Relaxed structures from a DFT study of F on O's site in amorphous Ga-Zn oxide (Ga:Zn = 1:2)

They can include metastable forms and reference structures, such as a clean host or a free molecule. Learned potentials proposed many of the starting structures, and made any amorphous part.

A periodic cell (FGa24O83Zn48, charge +1), relaxed in r2SCAN:
156
Lattice="12.5407 0 0 0 12.5407 0 0 0 12.5407" pbc="T T T"
Zn 11.192 7.215 0.032
O 7.008 11.521 0.026
Zn 2.144 11.06 0.103
O 11.791 0.67 0.153
Ga 7.266 7.708 0.205
O 0.356 10.344 0.419
O 6.806 3.056 0.465
O 8.896 1.242 0.613
Zn 0.973 3.948 0.567
Ga 5.622 10.471 0.571
O 9.601 6.442 0.886
O 4.482 1.447 0.993
Ga 10.143 4.683 0.959
O 1.965 5.576 0.977
O 9.99 10.889 1.08
Ga 11.663 11.571 1.062
Zn 2.615 1.06 1.166
Zn 7.056 4.811 1.265
Ga 3.218 6.903 1.328
Zn 8.378 11.921 1.316
O 11.861 4.47 1.602
O 12.191 7.361 1.685
Zn 0.697 8.924 1.693
Zn 12.064 1.737 1.813
O 1.389 2.443 1.879
O 7.374 7.924 2.049
O 2.572 8.442 2.03
O 2.427 11.896 2.138
O 8.888 3.927 2.171
Ga 8.894 2.054 2.255
O 5.311 10.029 2.323
O 4.732 6.682 2.357
Zn 5.431 2.093 2.544
Ga 0.143 5.865 2.608
O 4.114 3.6 2.741
Zn 9.202 7.335 2.681
O 12.233 12.322 2.683
Ga 5.73 8.276 2.846
O 10.532 1.73 3.035
O 7.287 1.727 3.102
O 6.614 4.84 3.144
Zn 4.093 11.327 3.057
Ga 2.324 3.379 3.212
O 7.988 11.448 3.252
O 1.484 4.958 3.547
Ga 4.848 5.141 3.451
O 0.587 9.737 3.483
O 9.981 8.852 3.569
Ga 1.227 11.486 3.563
O 5.096 0.323 3.812
Zn 2.42 8.908 3.902
Ga 8.213 4.526 3.96
Ga 6.948 0.172 4.065
O 9.237 5.983 4.098
Ga 11.219 0.443 4.243
O 12.234 6.666 4.333
Zn 11.75 8.592 4.258
Ga 9.057 10.248 4.257
O 2.875 10.753 4.492
O 5.329 8.352 4.623
O 2.486 2.455 4.809
O 10.325 11.461 4.948
O 4.058 5.434 5.035
O 0.426 12.387 5.078
Zn 4.12 1.26 5.194
Zn 1.366 5.959 5.212
O 8.193 3.445 5.447
Zn 10.681 6.011 5.355
O 2.233 7.758 5.453
Zn 4.208 7.226 5.687
O 7.349 0.606 5.819
O 10.732 1.361 5.83
O 5.115 2.789 5.797
O 8.163 9.75 5.785
Zn 1.301 1.344 5.915
Zn 3.47 3.866 5.999
Zn 6.287 9.292 5.992
O 11.44 4.383 6.114
Ga 6.835 2.42 6.242
Zn 10.014 3.076 6.22
O 12.224 9.173 6.166
Zn 11.93 11.076 6.24
Zn 9.339 0.143 6.276
Zn 3.462 11.073 6.291
O 3.038 0.46 6.64
O 1.819 4.821 6.798
Ga 1.38 8.646 6.846
O 5.37 10.856 6.833
O 10.016 6.837 7.017
Zn 8.644 8.277 7.081
Ga 0.188 3.979 7.346
O 0.604 2.207 7.466
O 6.781 8.1 7.505
O 2.252 10.099 7.484
Zn 7.02 11.68 7.507
O 4.009 7.131 7.574
Zn 11.329 8.149 7.622
O 11.547 11.649 8.019
O 8.785 12.101 7.955
O 6.756 2.217 8.082
O 9.559 3.343 8.134
Zn 2.655 6.02 8.149
O 0.62 7.484 8.087
Zn 11.958 0.949 8.33
Zn 10.013 5.262 8.294
Ga 3.013 0.89 8.418
O 9.875 9.178 8.526
Ga 5.494 7.44 8.603
Zn 4.951 10.579 8.736
Ga 9.994 11.036 8.849
O 11.915 4.645 8.934
O 3.511 2.533 8.954
F 1.348 0.214 9.105
Ga 8.267 2.55 9.089
Zn 2.11 10.699 9.277
O 3.708 11.949 9.303
Zn 5.425 2.725 9.477
Zn 0.279 6.218 9.547
O 6.696 11.132 9.53
O 5.863 6.042 9.682
O 4.981 8.903 9.678
O 2.179 5.411 9.848
O 9.303 6.14 9.84
O 11.561 1.571 10.106
Zn 9.643 7.955 10.099
Zn 2.584 3.567 10.356
O 7.385 3.597 10.38
Zn 7.611 5.532 10.382
O 8.549 1.337 10.516
Zn 11.488 3.476 10.505
Zn 6.749 9.516 10.568
O 9.869 11.384 10.63
O 1.985 9.672 10.842
Zn 7.138 12.501 10.819
O 5.53 1.246 10.878
Zn 4.045 0.007 11.174
Zn 0.271 9 11.221
Zn 10.291 0.606 11.296
Zn 0.603 1.229 11.268
O 0.884 3.246 11.347
O 4.352 3.846 11.32
O 0.214 6.934 11.313
Zn 3.856 8.916 11.306
Zn 4.959 5.727 11.354
O 8.258 8.625 11.429
O 10.947 8.732 11.358
Zn 1.946 6.199 11.622
O 2.218 0.403 11.878
Ga 8.295 2.662 11.887
O 9.955 3.659 11.951
O 3.661 7.079 12.038
Zn 9.624 10.019 11.962
Ga 5.216 2.504 12.242
O 4.065 10.847 12.191
O 6.802 5.973 12.314
O 5.814 8.815 12.306

A periodic cell (FGa24O83Zn48, charge +1), relaxed in HSE06:
156
Lattice="12.5407 0 0 0 12.5407 0 0 0 12.5407" pbc="T T T"
Zn 11.215 7.202 0.047
O 6.992 11.534 0.04
Zn 2.133 11.069 0.086
O 11.791 0.647 0.154
Ga 7.251 7.73 0.201
O 0.358 10.327 0.432
O 6.812 3.063 0.467
O 8.89 1.249 0.632
Zn 0.976 3.959 0.592
Ga 5.611 10.481 0.572
O 2.091 5.501 0.904
O 9.629 6.429 0.913
O 4.479 1.485 0.985
Ga 10.145 4.672 0.982
O 9.984 10.892 1.066
Ga 11.66 11.551 1.062
Zn 2.622 1.063 1.167
Zn 7.059 4.816 1.262
Ga 3.234 6.889 1.31
Zn 8.375 11.92 1.32
O 11.859 4.469 1.628
O 12.255 7.327 1.675
Zn 0.725 8.911 1.704
Zn 12.072 1.703 1.818
O 1.387 2.439 1.891
O 7.361 7.939 2.042
O 2.587 8.411 2.038
O 2.422 11.904 2.143
O 8.892 3.923 2.194
Ga 8.898 2.056 2.268
O 5.298 10.034 2.318
O 4.741 6.686 2.352
Zn 5.438 2.099 2.538
Ga 0.08 5.854 2.664
Zn 9.177 7.336 2.692
O 12.222 12.3 2.682
O 4.113 3.601 2.763
Ga 5.72 8.284 2.845
O 10.536 1.716 3.032
O 7.292 1.731 3.111
O 6.608 4.842 3.14
Zn 4.091 11.341 3.064
Ga 2.32 3.393 3.206
O 7.986 11.461 3.267
Ga 4.847 5.149 3.441
O 1.485 4.981 3.521
O 9.986 8.86 3.547
O 0.597 9.729 3.485
Ga 1.223 11.481 3.557
O 5.099 0.336 3.816
Zn 2.432 8.91 3.902
Ga 8.194 4.526 3.968
Ga 6.946 0.187 4.075
O 9.209 5.983 4.109
Ga 11.21 0.434 4.243
Ga 9.056 10.244 4.244
Zn 11.747 8.601 4.258
O 12.205 6.661 4.355
O 2.872 10.756 4.489
O 5.32 8.36 4.619
O 2.48 2.472 4.804
O 10.323 11.451 4.941
O 4.059 5.439 5.023
O 0.421 12.393 5.062
Zn 4.117 1.279 5.194
Zn 1.374 5.965 5.201
Zn 10.65 5.993 5.369
O 8.176 3.453 5.455
O 2.232 7.758 5.457
Zn 4.214 7.221 5.688
O 7.334 0.619 5.83
O 10.702 1.347 5.818
O 5.11 2.79 5.831
O 8.169 9.714 5.755
Zn 1.3 1.349 5.902
Zn 3.468 3.875 5.986
Zn 6.293 9.295 5.989
O 11.425 4.369 6.112
Zn 10.002 3.063 6.228
O 12.227 9.177 6.164
Zn 11.928 11.082 6.233
Zn 9.323 0.12 6.266
Ga 6.83 2.431 6.263
Zn 3.457 11.072 6.289
O 3.033 0.461 6.63
O 1.803 4.822 6.787
Ga 1.376 8.645 6.843
O 5.369 10.855 6.834
O 10.014 6.832 7.026
Zn 8.64 8.267 7.077
Ga 0.176 3.978 7.338
O 0.581 2.207 7.444
O 6.778 8.092 7.494
O 2.256 10.086 7.481
Zn 6.999 11.706 7.536
O 4.021 7.112 7.573
Zn 11.329 8.145 7.608
O 8.785 12.064 7.941
O 11.544 11.651 8.01
O 6.753 2.237 8.102
O 9.542 3.34 8.137
Zn 2.643 6.021 8.129
O 0.621 7.487 8.085
Zn 11.954 0.951 8.336
Zn 10.01 5.255 8.306
Ga 3.007 0.881 8.404
O 9.882 9.168 8.524
Ga 5.501 7.435 8.596
Zn 4.944 10.575 8.733
Ga 10.001 11.022 8.837
O 11.921 4.643 8.931
O 3.487 2.517 8.951
F 1.346 0.212 9.091
Ga 8.261 2.563 9.112
Zn 2.095 10.709 9.265
O 3.7 11.949 9.292
Zn 5.396 2.73 9.477
Zn 0.293 6.212 9.548
O 6.675 11.153 9.539
O 5.887 6.05 9.676
O 4.989 8.899 9.668
O 2.187 5.409 9.831
O 9.314 6.143 9.848
O 11.565 1.575 10.11
Zn 9.638 7.96 10.107
Zn 2.584 3.571 10.356
O 7.421 3.604 10.413
Zn 7.624 5.536 10.397
O 8.548 1.337 10.527
Zn 11.508 3.477 10.514
Zn 6.742 9.528 10.566
O 9.896 11.37 10.614
O 1.977 9.692 10.834
Zn 7.121 12.515 10.836
O 5.52 1.253 10.878
Zn 4.035 0.009 11.163
Zn 0.276 8.987 11.229
Zn 10.298 0.593 11.278
Zn 0.596 1.242 11.291
O 4.388 3.842 11.271
Zn 4.97 5.739 11.339
O 0.241 6.936 11.311
Zn 3.854 8.933 11.29
O 0.887 3.251 11.364
O 8.249 8.633 11.427
O 10.949 8.709 11.372
Zn 1.977 6.2 11.604
O 2.216 0.408 11.881
Ga 8.313 2.662 11.903
O 9.97 3.653 11.977
O 3.681 7.104 12.025
Zn 9.637 10.013 11.95
Ga 5.231 2.516 12.233
O 4.062 10.854 12.188
O 6.807 5.993 12.322
O 5.817 8.84 12.3

A periodic cell (FGa24O83Zn48, charge -1), relaxed in r2SCAN:
156
Lattice="12.5407 0 0 0 12.5407 0 0 0 12.5407" pbc="T T T"
O 6.97 11.465 0.01
O 11.787 0.703 0.222
Ga 7.317 7.723 0.241
O 6.782 3.077 0.304
O 8.888 1.223 0.513
O 0.344 10.385 0.507
Ga 5.576 10.435 0.572
Zn 0.889 3.913 0.739
O 9.643 6.514 0.849
O 4.412 1.611 0.92
Ga 10.099 4.728 0.948
O 2.104 5.405 0.941
O 10.028 10.876 1.093
Ga 11.691 11.611 1.125
Zn 2.591 1.06 1.197
Zn 6.973 4.761 1.209
Zn 8.378 11.855 1.243
Ga 3.151 6.872 1.276
O 12.264 7.323 1.631
O 11.755 4.484 1.732
Zn 0.692 8.943 1.696
Zn 12.047 1.764 1.872
O 1.362 2.43 2.039
O 8.829 3.913 2.095
O 7.358 7.91 2.081
O 2.535 8.368 2.097
Ga 8.859 2.027 2.165
O 4.702 6.66 2.293
O 5.278 9.989 2.325
O 2.435 11.971 2.255
Zn 5.327 2.111 2.553
Ga 0.012 5.889 2.71
Zn 9.218 7.385 2.658
O 4.046 3.64 2.755
Ga 5.671 8.229 2.824
O 12.234 12.343 2.765
O 7.234 1.685 2.956
O 10.454 1.69 3.011
O 6.584 4.862 3.085
Zn 4.065 11.276 3.089
O 7.985 11.431 3.21
Ga 2.3 3.42 3.348
Ga 4.819 5.157 3.439
O 0.573 9.758 3.516
O 1.416 5.011 3.587
Ga 1.247 11.508 3.635
O 9.92 8.864 3.673
O 5.074 0.275 3.787
Ga 8.208 4.535 3.853
Ga 6.928 0.173 3.985
O 9.22 5.996 4.027
Zn 2.368 8.891 3.968
Ga 11.211 0.438 4.258
Zn 11.719 8.684 4.336
Ga 9.012 10.298 4.307
O 12.133 6.744 4.354
O 5.252 8.282 4.602
O 2.88 10.723 4.566
O 2.556 2.535 4.953
O 10.336 11.447 4.986
O 4.087 5.418 5.063
Zn 4.124 1.203 5.237
O 0.47 12.405 5.159
O 5.365 2.682 5.288
O 8.267 3.426 5.291
Zn 1.242 5.973 5.271
Zn 10.58 6.08 5.374
O 2.147 7.761 5.54
O 7.429 0.557 5.727
Zn 4.105 7.208 5.74
O 10.746 1.378 5.793
O 8.053 9.883 5.853
Zn 1.379 1.372 6.027
O 11.36 4.437 6.046
Zn 6.184 9.241 5.954
Ga 6.947 2.378 6.093
Zn 10.016 3.088 6.136
Zn 3.961 3.782 6.103
O 12.208 9.17 6.242
Zn 9.401 0.159 6.32
Zn 12.004 11.096 6.302
Zn 3.421 11.14 6.38
O 3.115 0.539 6.791
O 5.347 10.806 6.851
O 1.443 5.178 6.979
O 9.979 6.923 7.034
Ga 1.354 8.611 6.997
Zn 8.576 8.329 7.115
Ga 0.052 4.018 7.34
Zn 7.088 11.531 7.337
O 6.725 7.992 7.398
O 0.494 2.258 7.462
O 2.19 10.129 7.489
O 3.905 7.227 7.641
Zn 11.235 8.261 7.714
O 6.759 2.47 7.908
O 9.558 3.339 8.046
O 4.135 3.984 7.989
O 11.417 11.713 8.003
O 8.706 12.236 7.987
Zn 3.025 5.61 8.081
Zn 9.965 5.263 8.285
Zn 11.953 0.975 8.407
O 0.467 7.871 8.508
O 9.728 9.279 8.543
Ga 5.46 7.454 8.582
Ga 2.993 1.035 8.659
Zn 5.005 10.642 8.804
O 11.797 4.658 8.939
Ga 9.888 11.132 8.888
Ga 8.254 2.515 8.974
F 1.246 0.07 9.062
Zn 5.715 3.873 9.108
Zn 2.084 10.742 9.279
O 3.68 11.921 9.341
Zn 0.496 6.063 9.354
O 6.802 11.054 9.499
O 5.875 5.973 9.604
Zn 2.995 3.281 9.663
O 5.061 8.894 9.703
O 2.223 5.11 9.776
O 9.258 6.231 9.767
Zn 9.646 8.008 10.101
O 11.522 1.593 10.161
O 7.46 3.699 10.232
O 8.512 1.368 10.441
Zn 7.675 5.612 10.489
Zn 11.482 3.535 10.565
Zn 6.819 9.537 10.648
Zn 0.418 8.576 10.679
O 9.835 11.418 10.681
O 1.982 9.626 10.806
Zn 7.109 12.491 10.77
O 5.522 1.089 10.876
O 4.5 3.832 11.004
O 0.293 6.673 11.233
O 11.102 8.662 11.232
Zn 4.004 12.524 11.218
Zn 0.605 1.359 11.337
Zn 4.925 5.749 11.334
Zn 3.839 8.867 11.264
Zn 10.271 0.645 11.366
O 0.644 3.32 11.535
O 8.344 8.651 11.514
Zn 1.977 5.725 11.569
Ga 8.277 2.692 11.786
O 2.162 0.375 11.915
O 9.875 3.736 11.932
Ga 5.215 2.465 12.037
O 3.594 7.033 11.976
Zn 9.876 9.976 11.958
O 4.007 10.78 12.207
O 6.799 6.002 12.287
O 5.833 8.776 12.319
Zn 11.342 7.152 12.484
Zn 2.04 10.996 12.465

A periodic cell (FGa24O83Zn48, charge -1), relaxed in HSE06:
156
Lattice="12.5407 0 0 0 12.5407 0 0 0 12.5407" pbc="T T T"
O 6.948 11.473 0.024
O 11.78 0.693 0.226
Ga 7.295 7.747 0.238
O 6.785 3.088 0.301
O 8.88 1.231 0.527
O 0.346 10.388 0.526
Ga 5.554 10.443 0.573
Zn 0.908 3.923 0.742
O 4.409 1.633 0.922
O 2.14 5.397 0.928
O 9.671 6.499 0.862
Ga 10.11 4.719 0.961
O 10.021 10.889 1.072
Ga 11.686 11.606 1.13
Zn 2.596 1.057 1.2
Zn 6.989 4.769 1.206
Zn 8.369 11.858 1.246
Ga 3.162 6.871 1.284
O 12.314 7.311 1.624
O 11.767 4.485 1.734
Zn 0.718 8.945 1.706
Zn 12.057 1.747 1.879
O 1.366 2.436 2.04
O 8.839 3.913 2.111
O 7.347 7.923 2.074
O 2.551 8.359 2.11
Ga 8.867 2.031 2.176
O 4.708 6.667 2.305
O 5.264 9.992 2.321
O 2.439 12.004 2.295
Zn 5.336 2.106 2.551
Ga 0.02 5.884 2.712
Zn 9.206 7.376 2.655
O 4.053 3.639 2.774
Ga 5.669 8.242 2.836
O 12.224 12.336 2.767
O 7.245 1.682 2.963
O 10.461 1.687 3.014
O 6.586 4.86 3.08
Zn 4.064 11.286 3.107
O 7.986 11.435 3.215
Ga 2.305 3.419 3.347
Ga 4.825 5.158 3.437
O 0.586 9.762 3.52
O 1.428 5.012 3.58
O 9.956 8.873 3.604
Ga 1.244 11.513 3.639
O 5.087 0.279 3.793
Ga 8.198 4.536 3.861
Ga 6.934 0.176 3.992
O 9.194 6.003 4.04
Zn 2.374 8.898 3.978
Ga 11.202 0.433 4.26
O 12.129 6.73 4.349
Zn 11.731 8.673 4.321
Ga 9.025 10.273 4.267
O 5.257 8.307 4.611
O 2.879 10.725 4.574
O 2.558 2.535 4.949
O 10.334 11.431 4.964
O 4.11 5.424 5.063
Zn 4.123 1.215 5.231
O 0.461 12.412 5.152
O 5.372 2.679 5.31
O 8.262 3.429 5.297
Zn 1.249 5.972 5.265
Zn 10.578 6.052 5.363
O 2.15 7.757 5.545
O 7.414 0.56 5.735
Zn 4.12 7.213 5.739
O 10.704 1.347 5.793
O 8.091 9.8 5.787
Zn 1.383 1.374 6.023
O 11.357 4.412 6.035
Zn 6.216 9.264 5.961
Ga 6.954 2.382 6.104
Zn 10.013 3.066 6.146
Zn 3.982 3.793 6.102
O 12.215 9.171 6.232
Zn 9.36 0.105 6.285
Zn 11.986 11.096 6.285
Zn 3.42 11.137 6.385
O 3.117 0.538 6.785
O 5.354 10.814 6.869
O 1.43 5.177 6.978
O 9.992 6.906 7.022
Ga 1.35 8.608 6.992
Zn 8.586 8.306 7.082
Ga 0.046 4.013 7.332
O 0.476 2.253 7.445
O 6.733 8.002 7.409
O 2.216 10.1 7.497
Zn 7.023 11.608 7.451
O 3.924 7.209 7.638
Zn 11.235 8.255 7.69
O 6.77 2.458 7.919
O 4.138 3.982 7.991
O 11.425 11.701 7.998
O 8.715 12.197 7.978
O 9.545 3.342 8.05
Zn 3.023 5.603 8.074
Zn 9.965 5.264 8.288
Zn 11.943 0.972 8.405
O 0.462 7.865 8.496
O 9.736 9.262 8.535
Ga 2.998 1.036 8.649
Ga 5.47 7.445 8.576
Zn 4.963 10.609 8.809
O 11.798 4.651 8.931
Ga 9.904 11.11 8.874
Ga 8.254 2.526 8.991
F 1.24 0.074 9.061
Zn 5.716 3.876 9.113
Zn 2.059 10.757 9.265
O 3.666 11.921 9.337
Zn 0.499 6.049 9.351
O 6.749 11.089 9.518
O 5.887 5.974 9.603
Zn 2.998 3.298 9.673
O 5.062 8.876 9.704
O 2.229 5.127 9.777
O 9.253 6.235 9.761
Zn 9.633 8.011 10.105
O 11.515 1.592 10.159
O 7.462 3.699 10.244
O 8.502 1.372 10.452
Zn 7.68 5.609 10.495
Zn 11.489 3.53 10.566
Zn 0.402 8.564 10.642
Zn 6.804 9.553 10.646
O 9.851 11.408 10.661
O 1.96 9.631 10.788
Zn 7.08 12.514 10.8
O 5.497 1.107 10.885
O 4.503 3.845 11.014
O 0.298 6.676 11.221
O 11.095 8.651 11.236
Zn 3.989 12.529 11.212
Zn 4.938 5.761 11.332
Zn 3.828 8.874 11.259
Zn 10.271 0.632 11.354
Zn 0.591 1.366 11.351
O 0.638 3.319 11.545
O 8.326 8.662 11.51
Zn 1.989 5.764 11.566
Ga 8.284 2.692 11.8
O 2.153 0.379 11.919
O 9.873 3.736 11.947
Zn 9.878 9.978 11.946
Ga 5.213 2.482 12.044
O 3.606 7.043 11.985
O 3.993 10.78 12.2
O 6.807 6.021 12.292
O 5.824 8.797 12.315
Zn 2.011 10.998 12.408
Zn 11.36 7.158 12.496
